Relaxed structures from a DFT study of one impact of a neutral 15 eV Ar atom on fluorinated monoclinic HfO2(-111), with 18.3 F per nm²; incident along the normal, aimed at a point 0.1 Å from the highest atom, on a line that passes 0.08 Å from F 1.8 Å above the top and 0.69 Å from Hf at the top

They can include metastable forms, forms that only their symmetry keeps from distorting, and reference structures, such as a clean host or a free molecule. Many lattices were held, and may come from another functional. Learned potentials proposed many of the starting structures, and made any amorphous part.

A slab after an impact (48 F, 36 Hf and 48 O atoms), relaxed in r2SCAN with the first 45 atoms held:
132
Lattice="11.8704 0 0 -4.9449 11.0328 0 0 0 24.8" pbc="T T F"
F 9.338 1.95 2.002
F 3.736 5.632 2
F -1.868 9.308 2
F 6.496 1.331 2.55
F 0.893 5.012 2.549
F 7.156 8.689 2.55
F 2.478 2.905 2.79
F 8.741 6.584 2.793
F 3.136 10.257 2.793
F -0.059 2.375 2.91
F 6.208 6.051 2.912
F 0.603 9.726 2.913
F 7.902 3.656 3.112
F 2.297 7.333 3.113
F -3.308 11.009 3.113
F 10.588 0.273 3.436
F 4.982 3.952 3.436
F -0.624 7.63 3.437
O 4.238 0.622 3.831
Hf 9.644 2.478 3.787
O -1.368 4.301 3.831
Hf 4.039 6.155 3.787
O 4.898 7.978 3.832
Hf -1.566 9.832 3.787
Hf 6.326 0.195 4.047
Hf 0.721 3.875 4.045
Hf 6.986 7.552 4.046
Hf 3.796 2.488 4.232
Hf -1.809 6.166 4.234
Hf 4.457 9.844 4.234
F 8.348 0.873 4.5
F 2.743 4.551 4.499
F -2.862 8.229 4.502
Hf 0.484 0.349 4.714
Hf 6.749 4.027 4.713
Hf 1.144 7.705 4.713
F 1.806 2.053 4.871
O 5.873 2.157 4.941
F 8.072 5.729 4.874
O 0.267 5.835 4.941
F 2.467 9.407 4.875
O 6.533 9.512 4.942
O -0.677 2.062 5.205
O 5.588 5.74 5.205
O -0.017 9.419 5.206
O 2.849 6.863 5.408
O 8.503 3.223 5.464
O -2.704 10.591 5.462
O 3.822 2.936 6.174
O -1.819 6.586 6.177
O 4.505 10.321 6.194
O 0.978 3.836 6.444
O 6.62 0.204 6.499
O 7.301 7.558 6.476
O 0.241 0.261 6.848
O 6.497 3.947 6.822
O 0.86 7.648 6.803
O 4.791 7.783 6.945
Hf 5.507 1.997 7.123
Hf -0.1 5.639 7.059
Hf 6.148 9.294 7.154
O 4.226 0.444 7.298
Hf -0.267 2.305 7.316
O -1.39 4.087 7.269
Hf 5.93 6.01 7.27
Hf 0.393 9.692 7.314
Hf 2.886 7.175 7.427
Hf 8.557 3.447 7.511
O 4.02 5.399 7.478
O -1.565 9.043 7.527
Hf -2.657 10.843 7.512
O 9.666 1.68 7.584
Hf 2.741 3.855 7.701
Hf -2.861 7.489 7.728
Hf 8.393 0.09 7.762
O 1.821 1.907 8.047
O 2.44 9.213 8.02
O 1.64 5.601 8.136
O 7.936 5.551 8.111
O 7.299 1.867 8.333
O -3.897 9.314 8.386
O -1.176 6.508 8.635
O 4.435 2.926 8.659
O 5.154 10.168 8.732
F 6.188 7.588 8.855
O -0.189 2.567 9.391
O 0.464 9.942 9.375
O 5.658 5.438 9.524
O 3.416 7.428 9.488
O 2.638 0.042 9.64
O 9.055 3.78 9.585
O -3.2 7.279 9.915
F 0.84 7.346 9.946
F 6.627 3.487 10.048
O 2.422 3.864 10.002
O 3.093 10.912 10.003
Hf 1.602 1.853 10.12
Hf 7.815 5.318 10.14
Hf 2.135 9.06 10.152
F 0.221 0.085 10.321
F 5.631 1.238 10.44
F -0.019 4.93 10.433
Hf 4.538 3.754 10.521
Hf -1.154 6.979 10.558
Hf 5.007 7.039 10.579
Hf -3.438 9.331 10.656
Hf 7.622 1.819 10.783
F 6.328 8.788 10.825
Hf 5.125 10.646 10.77
O -1.424 8.893 10.869
O 9.663 1.541 10.982
Hf -1.351 3.337 11.074
Hf -0.669 10.816 11.118
F 3.435 1.949 11.211
Hf 1.848 5.625 11.252
F -2.306 5.498 11.419
O 3.907 5.53 11.375
F 4.035 8.997 11.401
F 6.71 6.252 11.635
F 0.507 2.372 11.736
F 1.07 9.704 11.744
F 8.245 3.52 11.829
F 2.332 7.494 11.817
F -2.734 10.81 11.951
F 5.456 3.296 12.151
F 0.055 6.572 12.15
F -3.597 8.409 12.326
F 7.375 0.963 12.432
F 5.8 10.627 12.56
F 1.753 4.589 12.789
F 4.543 0.243 12.927
F -1.194 3.751 12.915
